Relaxed structures from a DFT study of Os on Si's site in SiO2 (P3221)

They can include metastable forms and reference structures, such as a clean host or a free molecule. Learned potentials proposed many of the starting structures, and made any amorphous part.

A periodic cell (O96OsSi47), relaxed in HSE06:
144
Lattice="-12.2981 4.2602 0 -2.4596 -12.7805 0 7.3788 4.2602 10.8321" pbc="T T T"
Si -6.024 -10.525 0.008
Si -8.555 -6.258 0.02
Si -3.614 -6.245 0.004
Si -6.077 -2.008 0.002
Si -8.535 2.257 0.016
O -9.55 -1.753 0.648
O -12.005 2.462 0.623
O -7.073 2.499 0.638
O -4.554 -10.346 0.657
O -7.121 -5.995 0.703
O -2.17 -6.001 0.669
O -4.626 -1.787 0.661
O -12.028 -5.675 0.782
O -9.618 -6.73 1.132
O -4.643 -6.739 1.14
O -11.998 -2.501 1.162
O -7.09 -2.5 1.152
O -2.168 -2.522 1.152
O -9.54 1.778 1.18
O -4.594 1.791 1.16
O -2.095 -11.05 1.493
Si -6.084 -6.512 1.818
Si -1.154 -6.537 1.803
Si -11.051 -6.414 1.823
Si -3.619 -2.291 1.816
Si -8.538 -2.245 1.803
Si -11.009 1.998 1.804
Si -6.059 2.01 1.793
Si -3.645 -10.793 1.918
O -6.587 -7.907 2.442
O -1.691 -7.934 2.403
O -11.624 -7.822 2.374
O -6.568 0.624 2.433
O -4.119 -3.675 2.472
O -9.047 -3.622 2.458
O 0.784 -3.643 2.46
O -1.736 0.615 2.53
O 1.32 -1.117 2.935
O -3.637 -9.618 3.022
O -5.989 -5.421 3.002
O -1.056 -5.444 2.99
O -3.566 -1.181 2.985
O -8.451 -1.118 2.956
O -6.007 3.126 2.952
O -10.847 -5.422 3.085
Si -7.529 -8.519 3.598
Si -2.613 -8.509 3.594
Si -5.063 -4.272 3.638
Si -0.137 -4.282 3.62
Si -7.504 0.014 3.598
Si -10.048 4.306 3.551
Si -9.922 -4.245 3.659
Si -2.664 -0.04 3.668
O -8.464 -7.377 4.237
O -3.48 -7.303 4.198
O -8.423 1.162 4.247
O -10.83 -3.098 4.327
O -5.999 -3.118 4.253
O -1.088 -3.149 4.259
O -3.603 1.094 4.312
O 1.324 1.14 4.276
O -6.568 -0.618 4.749
O -4.132 3.632 4.75
O -9.075 3.672 4.67
O -1.688 -9.129 4.759
O -4.162 -4.874 4.836
O 0.806 -4.873 4.788
O -8.944 -4.846 4.793
O -1.724 -0.665 4.815
Si -8.512 -6.268 5.406
Si -3.6 -6.267 5.418
Si -6.071 -1.996 5.408
Si -1.168 -2.042 5.429
Si -8.536 2.328 5.356
Si -3.642 2.259 5.428
Si 1.283 2.273 5.417
Si 1.331 -6.233 5.469
O -7.086 2.672 5.978
O -7.05 -6.1 6.054
O -2.177 -5.994 6.117
O -4.619 -1.775 6.071
O 0.283 -1.779 6.066
O -2.188 2.494 6.072
O 2.741 2.511 6.056
O -9.552 -1.678 6.185
O -4.602 -6.911 6.508
O 2.77 -2.43 6.531
O -7.087 6.044 6.55
O 0.29 -6.756 6.582
O -2.163 -2.562 6.588
O -7.088 -2.481 6.561
O -4.67 1.81 6.584
O 0.282 1.792 6.584
Si -6.148 2.081 7.147
Si -6.047 -6.678 7.168
Si -3.614 -2.288 7.222
Si 1.321 -2.241 7.208
Si -1.174 2.007 7.229
Si 3.759 2.017 7.202
Si -1.149 -6.504 7.251
Si -8.508 -2.247 7.274
O -6.804 0.699 7.636
O -4.164 4.747 7.809
O -1.677 -7.882 7.892
O -4.147 -3.674 7.854
O -9.036 -3.642 7.877
O 0.834 -3.623 7.879
O -1.685 0.617 7.854
O 3.252 0.636 7.854
O -5.9 -5.607 8.355
O -1.033 -5.39 8.41
O -3.528 -1.174 8.383
O 1.387 -1.122 8.367
O -6.08 3.09 8.405
O -1.093 3.126 8.39
O 3.836 3.132 8.366
O 3.951 -5.466 8.509
Si 2.32 -8.529 9.026
Si -5.056 -4.397 8.958
Si -0.089 -4.251 9.047
Si -2.605 -0.014 9.021
Si 2.322 0.013 9.015
Si -7.487 0.089 8.955
Si -5.097 4.212 9.016
Si -0.152 4.259 9.039
O -6.218 -3.366 9.471
O -6 5.389 9.641
O 1.398 -7.385 9.681
O -1.035 -3.136 9.715
O 3.845 -3.119 9.688
O -3.523 1.137 9.661
O 1.383 1.145 9.666
O -1.09 5.394 9.692
O -6.251 -0.325 9.941
O -4.145 -4.883 10.19
O 0.873 -4.877 10.185
O -1.65 -0.626 10.162
O 3.259 -0.61 10.171
O -4.162 3.612 10.179
O 0.789 3.636 10.192
O 5.701 3.614 10.185
Os -6.224 -2.035 10.708
Si -3.62 2.24 10.828
Si 6.214 2.227 10.819

A periodic cell (O96OsSi47, charge +1, net moment 1 μB), relaxed in HSE06:
144
Lattice="-12.2981 4.2602 0 -2.4596 -12.7805 0 7.3788 4.2602 10.8321" pbc="T T T"
Os -13.483 -6.317 0.002
Si -3.597 -6.259 0.027
Si -10.998 -2.016 0.01
Si -6.072 -2.012 -0.001
Si -1.174 -2.02 0.005
Si -8.544 2.242 0.014
O -4.593 -10.318 0.645
O -12.009 2.483 0.634
O -7.091 2.504 0.642
O -7.116 -6.006 0.697
O -2.16 -5.983 0.692
O -9.549 -1.76 0.657
O -4.624 -1.777 0.662
O -12.066 -5.643 0.935
O -9.629 -6.722 1.078
O -4.614 1.795 1.147
O -4.636 -6.743 1.156
O -12.002 -2.52 1.168
O -7.085 -2.506 1.151
O -2.171 -2.499 1.178
O -9.552 1.76 1.172
O -2.209 -11.22 1.335
Si -6.082 -6.516 1.823
Si -1.148 -6.526 1.824
Si -3.633 -2.292 1.824
Si -8.528 -2.246 1.807
Si -11.015 1.989 1.804
Si -6.073 2.013 1.795
Si -3.733 -10.817 1.901
Si -10.964 -6.445 1.905
O -6.586 -7.913 2.442
O -1.695 -7.934 2.403
O -11.621 -7.831 2.37
O -6.57 0.627 2.442
O -4.131 -3.687 2.457
O -9.038 -3.627 2.465
O 0.768 -3.643 2.462
O -1.795 0.595 2.511
O 1.337 -1.122 2.937
O -6.02 3.138 2.948
O -3.559 -9.665 2.99
O -1.05 -5.453 3.02
O -6.006 -5.421 3.002
O -3.604 -1.199 3.014
O -8.446 -1.123 2.962
O -10.793 -5.443 3.133
Si -7.539 -8.512 3.597
Si -2.602 -8.514 3.605
Si -5.065 -4.28 3.634
Si -0.139 -4.276 3.637
Si -7.502 0.011 3.606
Si -10.035 4.285 3.572
Si -9.89 -4.224 3.69
Si -2.703 -0.054 3.682
O -8.475 -7.354 4.214
O -3.518 -7.353 4.217
O 1.34 1.156 4.242
O -10.843 -3.098 4.319
O -5.985 -3.121 4.264
O -1.095 -3.147 4.271
O -3.621 1.102 4.314
O -8.424 1.161 4.253
O -9.056 3.673 4.686
O -1.667 -9.129 4.759
O -4.155 -4.895 4.818
O 0.816 -4.862 4.797
O -8.923 -4.822 4.829
O -1.729 -0.656 4.809
O -6.572 -0.62 4.763
O -4.154 3.639 4.758
Si -8.506 -6.267 5.409
Si -3.602 -6.281 5.418
Si -6.06 -1.997 5.414
Si -1.164 -2.029 5.43
Si -8.525 2.316 5.37
Si -3.645 2.269 5.43
Si 1.294 2.267 5.415
Si 1.332 -6.23 5.465
O -7.037 -6.121 6.04
O 0.295 -1.761 6.046
O -2.178 2.509 6.043
O -7.075 2.645 5.997
O -2.16 -6.022 6.078
O -4.61 -1.759 6.081
O 2.751 2.493 6.053
O -9.532 -1.703 6.152
O 2.777 -2.432 6.544
O -7.078 6.034 6.549
O -4.588 -6.874 6.554
O 0.306 -6.749 6.592
O -7.065 -2.491 6.58
O -2.15 -2.535 6.604
O -4.647 1.819 6.608
O 0.281 1.776 6.565
Si -6.049 -6.659 7.183
Si -1.148 -6.509 7.236
Si -3.603 -2.268 7.229
Si 1.317 -2.238 7.197
Si -1.174 2.017 7.207
Si 3.768 2.001 7.204
Si -6.125 2.086 7.169
Si -8.508 -2.274 7.253
O -6.752 0.69 7.682
O -1.708 0.633 7.833
O 3.257 0.619 7.849
O -1.668 -7.885 7.886
O -9.029 -3.659 7.876
O -4.142 -3.655 7.863
O 0.823 -3.625 7.851
O -4.15 4.776 7.851
O -5.957 -5.539 8.346
O -1.064 -5.378 8.385
O -3.529 -1.174 8.415
O 1.375 -1.128 8.365
O -6.071 3.102 8.418
O -1.091 3.13 8.371
O 3.84 3.115 8.369
O 3.922 -5.475 8.482
Si -7.495 0.044 8.934
Si 2.315 -8.536 9.024
Si -5.043 -4.393 8.951
Si -0.11 -4.245 9.014
Si -2.6 0.006 9.016
Si 2.327 -0.004 9.009
Si -5.097 4.226 9.041
Si -0.149 4.257 9.029
O -6.163 -3.285 9.521
O 1.39 -7.385 9.665
O -1.043 -3.115 9.678
O -3.54 1.128 9.68
O 1.403 1.129 9.676
O -6.009 5.395 9.666
O -1.09 5.398 9.677
O 3.914 -3.193 9.771
O -6.23 -0.506 9.877
O 3.273 -0.659 10.141
O -4.171 -4.888 10.2
O 0.842 -4.872 10.16
O -1.636 -0.599 10.157
O -4.166 3.616 10.204
O 0.782 3.626 10.183
O 5.699 3.628 10.195
Si 1.315 -6.261 10.813
Si -1.153 -1.981 10.816

A periodic cell (O96OsSi47, charge +2, net moment 2 μB), relaxed in HSE06:
144
Lattice="-12.2981 4.2602 0 -2.4596 -12.7805 0 7.3788 4.2602 10.8321" pbc="T T T"
Si -3.599 -6.269 0.009
Si -11.001 -1.987 0.012
Si -6.1 -2.02 0.032
Si -1.152 -2.004 0.004
Si -5.998 -10.698 0.099
Si -8.573 -6.109 0.124
O -7.049 -6.097 0.571
O -11.976 -5.986 0.625
O -9.54 -1.761 0.65
O -4.638 -1.759 0.646
O -11.993 2.494 0.646
O -7.043 2.498 0.594
O -4.571 -10.363 0.686
O -2.156 -6.027 0.663
O -4.618 -6.793 1.15
O -2.103 -11.062 1.156
O -11.993 -2.499 1.174
O -7.099 -2.521 1.194
O -2.167 -2.488 1.158
O -4.631 1.712 1.181
O -9.52 1.778 1.166
O -9.538 -6.644 1.259
Si -3.532 -10.849 1.846
Si -11.045 -6.461 1.846
Si -6.058 -6.54 1.804
Si -1.146 -6.517 1.822
Si -8.56 -2.265 1.827
Si -3.623 -2.257 1.8
Si -10.985 2.01 1.806
Si -6.105 1.982 1.809
O -11.525 -7.874 2.429
O -6.62 -7.91 2.426
O -4.144 -3.638 2.44
O -6.635 0.603 2.419
O -1.665 -7.895 2.473
O -9.105 -3.647 2.459
O -11.497 0.633 2.465
O -1.628 0.564 2.473
O -6.033 -5.385 2.917
O -6.015 3.114 2.946
O -3.485 -9.716 2.978
O -11.007 -5.361 3.015
O -1.07 -5.395 2.981
O -8.483 -1.159 3
O -3.561 -1.134 2.956
O 1.386 -1.131 2.966
Si -7.546 -8.523 3.606
Si -2.599 -8.537 3.615
Si -5.086 -4.259 3.587
Si -10.023 -4.25 3.644
Si -0.143 -4.245 3.611
Si -7.528 -0.021 3.613
Si -2.627 -0.004 3.612
Si -9.983 4.277 3.597
O -8.478 -7.376 4.234
O -3.606 -7.432 4.217
O -3.549 1.166 4.212
O -10.942 -3.103 4.309
O -6.011 -3.133 4.262
O -1.084 -3.109 4.267
O -8.439 1.141 4.256
O 1.382 1.152 4.255
O -4.155 -4.916 4.731
O -9.016 3.665 4.739
O -1.676 -9.117 4.809
O -9.084 -4.891 4.783
O 0.778 -4.846 4.802
O -6.561 -0.623 4.753
O -1.741 -0.619 4.813
O -4.153 3.642 4.763
Si -8.552 -6.275 5.413
Si -3.681 -6.309 5.362
Si 1.327 -6.217 5.428
Si -6.052 -2.002 5.41
Si -1.18 -1.989 5.412
Si -8.463 2.297 5.37
Si -3.617 2.263 5.396
Si 1.302 2.263 5.422
O -2.184 -6.113 5.979
O -4.583 -1.784 6.043
O 0.295 -1.702 6.03
O -7.029 2.52 6.041
O -2.153 2.505 6.021
O -7.098 -6.032 6.058
O -9.53 -1.723 6.085
O 2.751 2.507 6.075
O 2.805 -2.427 6.547
O -4.636 -6.771 6.564
O 0.319 -6.659 6.647
O -7.056 -2.467 6.585
O -2.106 -2.512 6.634
O 0.296 1.749 6.574
O -4.595 1.75 6.573
O -7.094 5.986 6.567
Si -1.205 -6.656 7.098
Si 1.374 -2.089 7.121
Si -6.091 -6.521 7.218
Si -3.6 -2.262 7.224
Si -8.509 -2.242 7.227
Si -6.047 2.005 7.22
Si -1.169 2.003 7.191
Si 3.76 1.988 7.218
O 0.85 -3.617 7.73
O -1.698 0.626 7.838
O -1.653 -7.948 7.891
O -4.089 -3.653 7.866
O -9.043 -3.624 7.858
O -6.595 0.629 7.856
O 3.211 0.62 7.875
O -4.134 4.885 7.878
O -1.304 -5.419 8.321
O -5.994 -5.389 8.365
O 3.824 -5.385 8.393
O 1.369 -1.154 8.409
O -3.534 -1.149 8.393
O -5.99 3.115 8.386
O -1.108 3.115 8.36
O 3.851 3.114 8.373
Si 2.344 -8.544 9.005
Si -5.052 -4.263 9.012
Os -0.164 -4.258 9.03
Si -7.514 0.01 9.025
Si -2.637 0.038 9.001
Si -0.178 4.222 9.045
Si -5.069 4.265 9.035
Si 2.314 0.013 9.063
O -5.967 -3.105 9.649
O 1.383 -7.386 9.652
O -1.3 -3.1 9.748
O 3.831 -3.119 9.668
O 1.345 1.114 9.708
O -3.56 1.157 9.674
O -6.012 5.406 9.67
O -1.076 5.403 9.656
O -4.106 -4.882 10.168
O -6.601 -0.622 10.192
O -1.656 -0.565 10.162
O 3.239 -0.631 10.206
O 0.751 3.612 10.203
O 5.711 3.648 10.193
O -4.14 3.654 10.205
O 0.874 -4.91 10.304
Si -6.051 -1.998 10.815
Si -1.154 6.515 10.823

A periodic cell (O96OsSi47, charge -3, net moment 3 μB), relaxed in HSE06:
144
Lattice="-12.2981 4.2602 0 -2.4596 -12.7805 0 7.3788 4.2602 10.8321" pbc="T T T"
Si -6.093 -10.524 0.017
Si -8.554 -6.239 0.04
Si -6.09 -2.017 0.015
Si -13.407 -6.259 0.059
Si -3.466 -6.237 0.141
O -9.523 -1.63 0.561
O -7.109 2.484 0.65
O -4.642 -10.294 0.67
O -11.954 -6.083 0.681
O -7.087 -5.992 0.658
O -4.651 -1.729 0.694
O -12.028 2.478 0.658
O -2.077 -6.005 0.827
O -12.075 -2.457 0.883
O -7.127 -2.5 1.118
O -9.574 1.724 1.103
O -2.178 -10.979 1.185
O -9.538 -6.819 1.154
O -4.628 -6.735 1.167
O -2.198 -2.485 1.15
O -4.646 1.804 1.187
Si -3.639 -10.802 1.828
Si -6.074 -6.501 1.801
Si -8.639 -2.328 1.76
Si -3.639 -2.261 1.823
Si -11.014 1.929 1.796
Si -6.104 2.041 1.829
Si -10.983 -6.624 1.885
Si -0.951 -6.69 2.043
O -11.536 -8.139 2.25
O -2.041 -7.955 2.266
O -9.242 -3.665 2.265
O -6.595 -7.891 2.436
O -11.521 0.549 2.415
O -1.685 0.556 2.407
O -4.174 -3.629 2.463
O -6.582 0.661 2.489
O -8.449 -1.148 2.887
O -6.005 -5.413 2.989
O -1.178 -5.322 2.983
O 1.37 -1.252 2.992
O -3.541 -1.166 3.007
O -6.041 3.189 2.96
O -3.649 -9.779 3.07
O 0.091 -7.399 3.19
O -11.019 -5.805 3.197
Si -9.945 4.178 3.519
Si -2.668 -8.584 3.582
Si -7.553 -8.452 3.609
Si -5.067 -4.286 3.634
Si -0.138 -4.305 3.63
Si -7.549 -0.046 3.578
Si -2.596 -0.015 3.61
Os -10.678 -3.865 3.987
O -8.432 -7.284 4.246
O -3.523 1.149 4.228
O 1.421 1.056 4.173
O -5.984 -3.172 4.337
O -1 -3.068 4.256
O -8.477 1.089 4.252
O -3.567 -7.491 4.367
O -1.655 -9.219 4.673
O -4.084 -4.925 4.738
O -6.6 -0.658 4.736
O -9.007 3.601 4.707
O -4.164 3.641 4.747
O 0.816 -4.854 4.792
O -1.666 -0.603 4.787
O -9.145 -4.721 4.937
Si 1.345 2.195 5.311
Si -3.591 -6.291 5.434
Si 1.445 -6.286 5.368
Si -8.59 -6.113 5.377
Si -6.094 -2.009 5.44
Si -1.131 -1.989 5.426
Si -8.538 2.224 5.386
Si -3.626 2.269 5.386
O -7.086 -5.929 6.003
O -7.089 2.452 6.049
O -2.146 -6.029 6.077
O -4.629 -1.727 6.061
O 2.732 2.403 6.088
O -2.19 2.5 6.066
O 0.275 -1.699 6.153
O -9.512 -1.518 6.217
O 0.283 1.698 6.431
O -2.18 -2.506 6.545
O -4.635 1.748 6.53
O -4.633 -6.69 6.603
O 2.744 -2.482 6.552
O -7.07 -2.441 6.642
O -7.046 5.994 6.563
O 0.388 -6.59 6.658
Si -1.084 -6.462 7.219
Si -6.12 -6.439 7.168
Si -3.618 -2.227 7.211
Si -6.072 1.998 7.212
Si -1.115 1.982 7.154
Si 3.807 1.982 7.207
Si -8.529 -2.161 7.287
Si 1.323 -2.236 7.257
O -1.586 0.597 7.827
O -4.209 4.961 7.78
O -1.594 -7.855 7.871
O 3.246 -7.812 7.919
O -4.164 -3.583 7.881
O 0.796 -3.608 7.901
O -6.561 0.633 7.898
O 3.343 0.613 7.927
O -3.511 -1.092 8.344
O -5.991 3.146 8.335
O -0.978 3.119 8.287
O 3.861 3.144 8.336
O -6.05 -5.344 8.357
O -1.131 -5.34 8.397
O 1.481 -1.146 8.43
O 3.914 -5.386 8.523
Si 2.309 -8.503 9.021
Si -5.089 -4.244 9.028
Si -0.156 -4.236 9.038
Si -2.555 0.033 8.995
Si -5.068 4.301 8.972
Si -0.081 4.259 8.986
Si -7.445 0.032 9.116
Si 2.424 -0.018 9.093
O -3.441 1.242 9.539
O -1.045 5.365 9.649
O 1.347 -7.417 9.726
O -6.01 -3.139 9.738
O -1.062 -3.087 9.692
O 1.459 1.12 9.698
O -6.025 5.399 9.663
O 3.949 -3.085 9.772
O -4.131 -4.932 10.122
O 0.834 3.62 10.143
O -4.04 3.727 10.05
O 0.78 -4.896 10.179
O -6.463 -0.61 10.214
O -1.673 -0.619 10.167
O 5.699 3.629 10.174
O 3.352 -0.617 10.257
Si -3.583 2.33 10.743
Si 6.201 2.247 10.83
Si -1.167 6.485 10.803

A periodic cell (O96OsSi47, charge -1, net moment 3 μB), relaxed in HSE06:
144
Lattice="-12.2981 4.2602 0 -2.4596 -12.7805 0 7.3788 4.2602 10.8321" pbc="T T T"
Si -6.009 -10.553 0.029
Si -8.586 -6.241 0.013
Si -6.062 -2.011 0.015
Si -8.584 2.319 0.005
O -12.01 2.416 0.629
O -7.117 2.579 0.631
O -4.553 -10.444 0.696
O -7.169 -6.02 0.744
O -2.173 -5.895 0.733
O -4.632 -1.754 0.704
O -9.545 -1.748 0.655
O -9.754 -6.617 1.046
O -4.653 -6.761 1.081
O -4.641 1.807 1.146
O -12.216 -5.443 1.215
O -12.006 -2.462 1.158
O -7.088 -2.511 1.152
O -2.176 -2.503 1.175
O -9.538 1.762 1.186
O -2.106 -11.498 1.387
Si -6.072 -6.537 1.798
Si -1.149 -6.488 1.827
Si -3.623 -2.29 1.844
Si -8.533 -2.239 1.807
Si -11.004 1.995 1.81
Si -6.1 2.061 1.773
Si -3.538 -10.969 1.864
Si -11.09 -6.328 1.923
O -6.554 -7.933 2.437
O -1.727 -7.862 2.405
O -11.603 -7.788 2.407
O -6.613 0.678 2.419
O -4.111 -3.7 2.453
O -9.037 -3.614 2.471
O 0.806 -3.642 2.492
O -1.777 0.544 2.576
O -3.459 -9.753 2.947
O 1.332 -1.125 2.941
O -6.034 3.174 2.94
O -5.964 -5.448 2.981
O -1.03 -5.433 3.039
O -8.449 -1.105 2.95
O -3.606 -1.222 3.051
O -10.691 -5.499 3.255
Si -10.055 4.316 3.543
Si -2.585 -8.561 3.566
Si -7.53 -8.496 3.591
Si -5.032 -4.313 3.631
Si -7.5 0.025 3.597
Si -0.123 -4.261 3.653
Si -9.855 -4.224 3.721
Si -2.706 -0.063 3.717
O -3.534 -7.444 4.241
O -8.426 -7.31 4.209
O -5.949 -3.158 4.267
O -10.815 -3.083 4.325
O -1.098 -3.134 4.258
O -3.643 1.09 4.335
O 1.31 1.13 4.295
O -8.409 1.152 4.295
O -1.603 -9.109 4.725
O -6.537 -0.646 4.699
O -4.158 3.638 4.749
O -9.082 3.677 4.66
O -4.122 -4.956 4.797
O 0.807 -4.85 4.832
O -8.841 -4.758 4.859
O -1.807 -0.688 4.902
Si -3.594 -6.346 5.419
Si -8.462 -6.226 5.408
Si -6.057 -2.013 5.4
Si -3.663 2.27 5.431
Si 1.31 2.289 5.407
Si -8.539 2.35 5.367
Si 1.345 -6.225 5.477
Si -1.235 -2.079 5.47
O -6.995 -6.109 6.041
O -2.199 2.522 6.049
O 2.768 2.5 6.049
O -7.093 2.743 5.974
O -2.155 -6.063 6.087
O -4.627 -1.757 6.09
O 0.216 -1.806 6.103
O -9.53 -1.683 6.159
O -7.096 -2.503 6.525
O 2.742 -2.39 6.529
O -7.053 6.072 6.536
O -4.58 -6.913 6.564
O 0.315 -6.763 6.593
O -2.231 -2.678 6.588
O -4.683 1.842 6.6
O 0.289 1.87 6.582
Si -6.175 2.107 7.14
Si -6.035 -6.666 7.204
Si 1.297 -2.228 7.215
Si 3.79 2.016 7.193
Si -1.174 2.071 7.21
Si -1.13 -6.51 7.25
Si -8.5 -2.259 7.268
Si -3.658 -2.31 7.26
O -6.892 0.742 7.546
O 3.284 0.628 7.834
O -1.659 0.681 7.844
O -4.183 4.749 7.807
O -1.641 -7.877 7.923
O 3.228 -7.906 7.854
O -4.288 -3.617 7.938
O 0.856 -3.602 7.928
O 1.352 -1.075 8.338
O -5.954 -5.608 8.388
O -1.019 -5.373 8.388
O -3.428 -1.162 8.357
O -6.09 3.085 8.422
O 3.839 3.118 8.367
O -1.116 3.191 8.371
O 3.922 -5.442 8.452
Si -7.329 -0.03 8.9
Si 2.319 -8.531 9.027
Si -5.272 -4.3 9.04
Si -2.556 0.013 9.003
Si 2.36 -0.01 8.992
Si -5.105 4.213 9.019
Si -0.075 -4.258 9.073
Si -0.154 4.289 9.051
O -6.492 -3.361 9.477
O -5.964 -0.587 9.518
O 1.378 -7.407 9.691
O -3.493 1.129 9.681
O 1.47 1.124 9.706
O -6.021 5.371 9.661
O -1.072 5.441 9.695
O 4.114 -3.278 9.833
O -1.038 -3.161 9.752
O 3.31 -0.741 10.06
O -1.564 -0.594 10.114
O -4.286 -4.855 10.219
O 0.896 -4.898 10.194
O -4.144 3.614 10.164
O 0.767 3.611 10.19
O 5.683 3.595 10.185
Si 3.837 -2.054 10.828
Os -6.08 -2.014 10.819
Si -3.613 2.248 10.829
Si 6.207 2.224 10.829

A periodic cell (O96OsSi47, charge +2, net moment 2 μB), relaxed in HSE06:
144
Lattice="-12.2981 4.2602 0 -2.4596 -12.7805 0 7.3788 4.2602 10.8321" pbc="T T T"
Si -3.634 -6.221 0.028
Si -11 -2.019 0.017
Si -1.17 -2.011 0.004
Si -8.531 2.216 0.024
O -4.605 -10.286 0.619
O -2.157 -6.038 0.636
O -4.622 -1.779 0.642
O -12.006 2.512 0.635
O -7.063 -6.007 0.668
O -11.873 -5.842 0.708
O -9.553 -1.767 0.663
O -7.082 2.479 0.655
O -9.508 -6.805 1.138
O -4.613 -6.74 1.19
O -12.01 -2.548 1.163
O -7.083 -2.501 1.15
O -2.167 -2.497 1.172
O -9.557 1.756 1.171
O -4.602 1.786 1.153
O -2.212 -11.069 1.298
Si -6.07 -6.51 1.838
Si -1.16 -6.537 1.805
Si -3.633 -2.284 1.809
Si -8.525 -2.249 1.81
Si -11.022 1.985 1.801
Si -6.062 1.995 1.81
Si -3.798 -10.758 1.907
Si -10.851 -6.547 1.93
O -1.691 -7.955 2.396
O -11.611 -7.868 2.381
O 0.745 -3.646 2.443
O -6.582 -7.905 2.455
O -4.138 -3.669 2.455
O -9.035 -3.634 2.464
O -6.557 0.613 2.461
O -1.761 0.615 2.481
O 1.337 -1.131 2.943
O -3.593 -9.63 2.998
O -10.832 -5.428 3.05
O -6.012 -5.406 3.007
O -1.084 -5.446 2.985
O -3.587 -1.176 2.987
O -8.445 -1.132 2.97
O -6.006 3.129 2.953
Si -7.531 -8.519 3.607
Si -2.607 -8.496 3.617
Si -5.071 -4.26 3.632
Si -0.16 -4.283 3.619
Si -7.508 0.005 3.615
Si -10.037 4.26 3.601
Si -9.913 -4.23 3.667
Si -2.677 -0.045 3.659
O -8.484 -7.37 4.219
O -3.514 -7.326 4.216
O -8.44 1.158 4.245
O 1.348 1.16 4.227
O -1.099 -3.152 4.276
O -10.882 -3.122 4.297
O -5.997 -3.106 4.265
O -3.586 1.117 4.29
O -9.059 3.661 4.719
O -1.686 -9.14 4.762
O -8.978 -4.856 4.812
O -4.155 -4.867 4.816
O 0.799 -4.885 4.766
O -6.591 -0.61 4.794
O -1.688 -0.644 4.772
O -4.149 3.636 4.774
Si -8.525 -6.281 5.413
Si -3.602 -6.251 5.417
Si 1.312 -6.248 5.441
Si -6.063 -1.99 5.422
Si -1.138 -2.014 5.415
Si -8.526 2.292 5.384
Si -3.633 2.26 5.431
Si 1.287 2.258 5.418
O 0.326 -1.756 6.029
O 2.747 2.486 6.048
O -7.072 2.588 6.014
O -7.06 -6.104 6.05
O -2.157 -6.007 6.072
O -4.609 -1.757 6.083
O -9.537 -1.731 6.112
O -2.174 2.492 6.062
O -4.593 -6.831 6.556
O 0.303 -6.754 6.588
O -7.058 -2.486 6.602
O -2.124 -2.475 6.609
O 2.791 -2.461 6.569
O 0.28 1.749 6.564
O -4.637 1.78 6.6
O -7.088 6.012 6.555
Si -6.056 -6.629 7.183
Si -1.153 -6.515 7.229
Si -8.524 -2.287 7.224
Si -3.584 -2.246 7.219
Si 1.322 -2.243 7.201
Si -1.168 1.994 7.223
Si 3.757 1.991 7.206
Si -6.099 2.071 7.182
O -4.086 -3.658 7.847
O 0.813 -3.636 7.834
O -6.694 0.674 7.77
O -1.681 -7.89 7.87
O -9.026 -3.66 7.878
O -1.7 0.61 7.863
O 3.241 0.613 7.854
O -4.127 4.807 7.873
O -5.958 -5.486 8.342
O -1.077 -5.387 8.382
O -3.562 -1.176 8.435
O 1.376 -1.142 8.379
O -6.046 3.115 8.403
O -1.083 3.11 8.383
O 3.837 3.111 8.366
O 3.886 -5.468 8.457
Si -4.954 -4.419 8.929
Si -7.64 0.106 8.905
Si 2.309 -8.542 9.02
Si -0.12 -4.251 8.996
Si -2.607 -0.006 9.038
Si 2.302 0.011 9.017
Si -5.083 4.238 9.045
Si -0.149 4.252 9.024
O -6.022 -3.214 9.555
O 1.386 -7.384 9.655
O -1.044 -3.108 9.657
O 3.777 -3.112 9.699
O -3.558 1.111 9.693
O 1.365 1.149 9.655
O -5.999 5.402 9.669
O -1.096 5.396 9.668
O -6.504 -0.428 10.113
O -4.134 -4.894 10.208
O 0.822 -4.872 10.152
O -1.681 -0.63 10.204
O 3.238 -0.602 10.187
O -4.166 3.612 10.211
O 0.783 3.646 10.191
O 5.705 3.64 10.192
Si 1.291 -6.261 10.797
Os -6.069 -1.991 10.83
Si -1.108 -1.998 10.816
Si 1.3 2.259 10.825
